Relaxed structures: Fm-3m K2SiF6(110) on Pnma LaInO3(100)

1 cell of K2SiF6(110) on 1 of LaInO3(100), with [1-10] along [001]; the film is strained by +4.1% and +2.4% in the plane and −2.0% along its normal. The learned potential PET-MAD placed the film on the substrate, for up to three pairs of terminations. DFT then relaxed up to 6 Å on each side of the interface, with the rest of the substrate held and the rest of the film rigid, and the same atoms of each slab alone.

The interface (42 F, 14 In, 14 K, 14 La, 42 O and 7 Si atoms), relaxed in r2SCAN+rVV10:
133
Lattice="5.7234 0 0 0 8.2268 0 0 0 53.76" pbc="T T F"
O 3.78 0.142 6.81
O 3.778 3.973 6.808
O 0.653 2.057 7.402
La 3.011 6.172 7.468
In 5.637 4.004 7.75
In 5.638 0.11 7.75
O 5.314 6.168 7.843
La 2.931 2.059 7.874
O 1.694 4.598 8.816
O 1.693 7.744 8.817
O 4.659 0.428 9.603
O 4.656 3.676 9.599
O 2.215 2.056 10.335
La 0.122 6.171 10.296
In 2.838 0.021 10.635
In 2.838 4.093 10.635
O 3.464 6.17 10.805
La 5.637 2.055 11.011
O 1.121 4.61 11.836
O 1.121 7.731 11.836
O 3.982 0.496 12.448
O 3.982 3.617 12.448
La 2.772 6.17 13.309
O 0.654 2.057 13.356
In 0 0 13.627
In 0 4.113 13.627
La 2.951 2.057 13.945
O 5.069 6.17 13.897
O 1.741 4.61 14.806
O 1.741 7.731 14.806
O 4.603 0.496 15.418
O 4.603 3.617 15.418
O 2.208 2.057 16.327
La 0.089 6.17 16.279
In 2.862 0 16.597
In 2.862 4.113 16.597
La 5.634 2.057 16.915
O 3.516 6.17 16.867
O 1.121 4.61 17.776
O 1.121 7.731 17.776
O 3.982 0.496 18.388
O 3.982 3.617 18.388
La 2.772 6.17 19.249
O 0.654 2.057 19.297
In 0 0 19.567
In 0 4.113 19.567
O 5.069 6.17 19.838
La 2.951 2.057 19.885
O 1.741 4.61 20.746
O 1.741 7.731 20.746
O 4.582 0.496 21.344
O 4.582 3.618 21.344
La 0.086 6.17 22.188
O 2.254 2.057 22.376
In 2.874 4.133 22.547
In 2.874 8.207 22.547
O 3.51 6.17 22.834
La 5.62 2.057 22.863
O 1.078 4.57 23.627
O 1.079 7.77 23.628
O 4.011 0.469 24.377
O 4.011 3.645 24.376
O 0.479 2.057 25.246
La 2.772 6.171 25.255
In 0.046 4.206 25.468
In 0.046 8.135 25.468
La 2.752 2.057 25.691
O 5.035 6.17 25.846
O 1.881 4.343 26.454
O 1.881 7.998 26.455
F 4.751 0.862 27.68
F 4.752 3.254 27.677
F 2.755 2.059 28.229
Si 4.355 2.06 28.822
K 1.505 4.272 28.968
K 1.505 8.075 28.969
F 0.178 2.061 29.461
F 3.891 0.852 29.91
F 3.891 3.271 29.906
F 0.331 6.173 30.823
F 2.738 6.174 30.812
F 1.54 4.479 32.027
Si 1.548 6.173 32.006
F 1.54 7.867 32.029
K 4.425 4.246 32.12
K 4.425 8.099 32.121
F 0.356 6.172 33.227
F 2.752 6.173 33.214
F 3.212 2.059 33.59
F 5.624 2.058 33.59
K 1.556 0.035 34.79
F 4.418 0.367 34.791
Si 4.416 2.059 34.789
F 4.418 3.751 34.787
K 1.555 4.084 34.788
F 3.211 2.059 35.988
F 5.623 2.058 35.989
F 0.35 6.173 36.328
F 2.762 6.172 36.328
K 4.418 4.149 37.528
F 1.556 4.48 37.529
Si 1.555 6.173 37.527
F 1.556 7.864 37.525
K 4.417 8.197 37.526
F 0.35 6.173 38.725
F 2.762 6.172 38.727
F 3.212 2.059 39.066
F 5.624 2.058 39.066
K 1.556 0.035 40.266
F 4.418 0.367 40.267
Si 4.416 2.059 40.265
F 4.418 3.751 40.263
K 1.555 4.084 40.264
F 3.211 2.059 41.463
F 5.623 2.058 41.465
F 0.354 6.175 41.895
F 2.759 6.174 41.898
K 4.418 4.129 43.03
K 4.416 8.217 43.032
F 1.553 4.474 43.078
Si 1.555 6.174 43.087
F 1.557 7.874 43.08
F 0.364 6.174 44.294
F 2.743 6.174 44.298
F 3.222 2.062 44.552
F 5.612 2.062 44.554
K 1.556 0.199 45.746
F 4.417 0.365 45.742
F 4.415 3.764 45.741
K 1.555 3.931 45.741
Si 4.416 2.065 45.79
F 3.187 2.068 46.929
F 5.644 2.068 46.931

The strained slab of Fm-3m K2SiF6(110) alone (42 F, 14 K and 7 Si atoms), relaxed in r2SCAN+rVV10:
63
Lattice="5.7234 0 0 0 8.2268 0 0 0 32" pbc="T T F"
F 3.196 2.063 6.618
F 5.654 2.065 6.617
K 1.564 0.205 7.794
F 4.425 0.364 7.806
Si 4.425 2.064 7.754
F 4.425 3.763 7.808
K 1.564 3.922 7.794
F 3.229 2.062 8.994
F 5.623 2.064 8.993
F 0.372 6.175 9.242
F 2.756 6.175 9.243
Si 1.564 6.175 10.449
K 4.426 4.136 10.495
F 1.564 4.474 10.458
F 1.565 7.875 10.458
K 4.426 8.213 10.494
F 0.363 6.175 11.643
F 2.765 6.174 11.644
F 3.221 2.059 12.063
F 5.633 2.058 12.062
K 1.565 0.035 13.262
F 4.427 0.366 13.263
Si 4.425 2.059 13.261
F 4.427 3.751 13.26
K 1.564 4.083 13.26
F 3.22 2.059 14.46
F 5.632 2.058 14.461
F 0.359 6.172 14.801
F 2.771 6.172 14.8
K 4.427 4.148 16
F 1.565 4.48 16.001
Si 1.564 6.172 15.999
F 1.565 7.864 15.998
K 4.426 8.197 15.998
F 0.359 6.172 17.198
F 2.771 6.171 17.199
F 3.221 2.059 17.538
F 5.633 2.058 17.538
K 1.565 0.035 18.738
F 4.427 0.366 18.739
Si 4.425 2.059 18.737
F 4.427 3.751 18.735
K 1.564 4.083 18.736
F 3.22 2.059 19.936
F 5.632 2.058 19.937
F 0.363 6.174 20.367
F 2.768 6.174 20.37
K 4.427 4.129 21.503
F 1.562 4.473 21.55
K 4.425 8.217 21.504
Si 1.564 6.174 21.559
F 1.566 7.874 21.552
F 0.373 6.173 22.767
F 2.752 6.173 22.77
F 3.231 2.062 23.024
F 5.621 2.061 23.026
K 1.565 0.199 24.218
F 4.426 0.365 24.215
F 4.424 3.764 24.213
K 1.564 3.931 24.213
Si 4.425 2.064 24.262
F 3.196 2.067 25.401
F 5.652 2.067 25.403
